Crystal record: K3PS3 (R3m)

K3PS3 was built from Cs3PS3 (R3m; itself a constructed crystal) by replacing Cs by K.

Structure relaxed by HSE06 in the program VASP. Also run on that structure: G0W0@LDA (ABINIT). Relaxed separately: r2SCAN (VASP) and the machine-learned potential SevenNet-l3i5.

Computing times, on virtual CPUs of a shared Intel Xeon server
Method | k-points | One run
HSE06 (VASP) | 3×3×3 | not given
r2SCAN (VASP) | 5×5×5 | not given
TPSS (Quantum ESPRESSO) | 5×5×5 | 3.6 min on 1 CPU
MS0 (VASP) | 5×5×5 | not given
DD-r2SCANH (VASP) | 3×3×3 | not given
G0W0@LDA (ABINIT) | 2×2×2 | not given
evGW0@r2SCAN (VASP) | 2×2×2 | not given
evGW0+BSE (VASP) | 5×5×5 | not given
SevenNet-l3i5 | n/a | under 1 s on 1 CPU
One run is the wall time to compute the 7-atom cell from scratch, at fixed geometry with those k-points, plus any analysis of its bands, orbitals and charges, which differs between methods. One run of DD-r2SCANH (VASP) leaves out the run for its permittivity. Semilocal runs correct the energies, forces and stresses of HSE06 (VASP) for a coarse k-mesh, and a single run's time leaves them out. The time of a method with +BSE in its name includes its semilocal bands and screening, but not the run whose gap it borrows.

The G0W0@LDA gap is rough, as its k-mesh is coarse. The formation energy's elemental references include orthorhombic P and the S8 molecule. The HSE06 k-mesh is coarse, which can put its gap about 0.05 eV off.

{"space_group": "R3m (No. 160, hexagonal axes)", "abc_angstrom": [10.432, 10.432, 6.29], "angles": [90, 90, 120], "sites": [["P", "3a", 0, 0, 0.3725], ["S", "9b", 0.2143, 0.1072, 0.5031], ["K", "9b", 0.2802, 0.1401, 0.0029]]}

Band gap (eV): HSE06 gives 3.72, G0W0@LDA gives 4.38, r2SCAN gives 3.05
Formation energy (eV/atom): HSE06 gives −1.003, r2SCAN gives −1.110, SevenNet-l3i5 gives −0.939
Volume per atom (Å³): HSE06 gives 28.23, r2SCAN gives 27.43, SevenNet-l3i5 gives 29.88
Highest TO phonon at Γ (cm⁻¹): SevenNet-l3i5 gives 387

In HSE06 the valence edge is mainly S p. The self-consistent evGW0@r2SCAN in the program VASP gives a band gap of 4.87 eV. Excitons were added by the Bethe-Salpeter equation (evGW0+BSE, in VASP), on r2SCAN bands moved rigidly to the gap of evGW0@r2SCAN. In tests, such excitons' binding energies lay 10 to 90% above those of published calculations. The ions are held still. In a polar crystal their screening weakens the real binding, at times severalfold if it is well under 1 eV. The equation's k-mesh and limited bands can put its refractive index 5% off, or 10% near the absorption edge. Too narrow a borrowed gap puts the excitons too low by as much, and an index too high. In evGW0+BSE, the lowest direct exciton's binding energy is 1.31 eV, the lowest bright exciton's energy is 4.22 eV and the mean refractive index at 589 nm is 1.98. The binding energy counts from the smallest direct gap, and that exciton is dark or weak.

At 0 K, r2SCAN finds no imaginary vibration at the zone centre, though SevenNet-l3i5 finds almost no stiffness against one strain.